Relaxed crystal structures

ZnSc6S4 (Cmcm), relaxed in r2SCAN:
{"group": "Cmcm", "cell": {"a": 3.66, "b": 12.106, "c": 18.699}, "sites": [["Zn", "4c", 0, 0.1651, 0.25], ["Sc", "4a", 0, 0, 0], ["Sc", "4c", 0, 0.8392, 0.25], ["Sc", "8f", 0, 0.2735, 0.0872], ["Sc", "8f", 0, 0.4543, 0.6634], ["S", "8f", 0, 0.0892, 0.6234], ["S", "8f", 0, 0.3612, 0.5407]]}

ZnZr6S4 (Cmcm), relaxed in r2SCAN:
{"group": "Cmcm", "cell": {"a": 3.582, "b": 12.262, "c": 18.781}, "sites": [["Zn", "4c", 0, 0.1659, 0.25], ["Zr", "4a", 0, 0, 0], ["Zr", "4c", 0, 0.8381, 0.25], ["Zr", "8f", 0, 0.2594, 0.1051], ["Zr", "8f", 0, 0.4544, 0.6631], ["S", "8f", 0, 0.0904, 0.6231], ["S", "8f", 0, 0.3536, 0.5361]]}

ZnTh6S4 (Cmcm), relaxed in r2SCAN:
{"group": "Cmcm", "cell": {"a": 4.014, "b": 13.351, "c": 20.991}, "sites": [["Zn", "4c", 0, 0.1668, 0.25], ["Th", "4a", 0, 0, 0], ["Th", "4c", 0, 0.8393, 0.25], ["Th", "8f", 0, 0.2688, 0.0898], ["Th", "8f", 0, 0.4481, 0.6627], ["S", "8f", 0, 0.0884, 0.6233], ["S", "8f", 0, 0.3588, 0.5362]]}

Th6AsS4 (C2/m), relaxed in r2SCAN:
{"group": "C2/m", "cell": {"a": 7.013, "b": 12.148, "c": 7.046, "beta": 108.9}, "sites": [["As", "2c", 0, 0, 0.5], ["S", "4g", 0, 0.1609, 0], ["S", "4h", 0, 0.6702, 0.5], ["Th", "4i", 0.2598, 0, 0.246], ["Th", "8j", 0.2433, 0.3316, 0.2419]]}

Th6IrS4 (Cmcm), relaxed in r2SCAN:
{"group": "Cmcm", "cell": {"a": 3.942, "b": 13.36, "c": 21.16}, "sites": [["Ir", "4c", 0, 0.1713, 0.25], ["Th", "4a", 0, 0, 0], ["Th", "4c", 0, 0.8259, 0.25], ["Th", "8f", 0, 0.2711, 0.0872], ["Th", "8f", 0, 0.4349, 0.6648], ["S", "8f", 0, 0.0842, 0.6248], ["S", "8f", 0, 0.3604, 0.5369]]}

Zr6AsS4 (C2/m), relaxed in r2SCAN:
{"group": "C2/m", "cell": {"a": 6.353, "b": 11.06, "c": 6.388, "beta": 108.87}, "sites": [["As", "2c", 0, 0, 0.5], ["S", "4g", 0, 0.1639, 0], ["S", "4h", 0, 0.6787, 0.5], ["Zr", "4i", 0.2713, 0, 0.2399], ["Zr", "8j", 0.2126, 0.3549, 0.2163]]}

Zr6AsS4 (P-62m), relaxed in r2SCAN:
{"group": "P-62m", "cell": {"a": 6.002, "c": 6.922}, "sites": [["As", "1a", 0, 0, 0], ["S", "2c", "1/3", "2/3", 0], ["S", "2d", "1/3", "2/3", 0.5], ["Zr", "6i", 0.336, 0, 0.2509]]}

Lu6SeS4 (C2/m), relaxed in r2SCAN:
{"group": "C2/m", "cell": {"a": 6.534, "b": 11.443, "c": 6.545, "beta": 109.1}, "sites": [["Se", "2c", 0, 0, 0.5], ["S", "4g", 0, 0.1599, 0], ["S", "4h", 0, 0.6701, 0.5], ["Lu", "4i", 0.2687, 0, 0.2365], ["Lu", "8j", 0.2404, 0.3277, 0.2391]]}

Sc6SeS4 (C2/m), relaxed in r2SCAN:
{"group": "C2/m", "cell": {"a": 6.336, "b": 11.084, "c": 6.342, "beta": 109.06}, "sites": [["Se", "2c", 0, 0, 0.5], ["S", "4g", 0, 0.1622, 0], ["S", "4h", 0, 0.6661, 0.5], ["Sc", "4i", 0.2579, 0, 0.2434], ["Sc", "8j", 0.2476, 0.3235, 0.2452]]}

Sc6SeS4 (C2/m), relaxed in PBEsol:
{"group": "C2/m", "cell": {"a": 6.267, "b": 10.955, "c": 6.272, "beta": 109.03}, "sites": [["Se", "2c", 0, 0, 0.5], ["S", "4g", 0, 0.1622, 0], ["S", "4h", 0, 0.6656, 0.5], ["Sc", "4i", 0.2562, 0, 0.2462], ["Sc", "8j", 0.2494, 0.3225, 0.247]]}
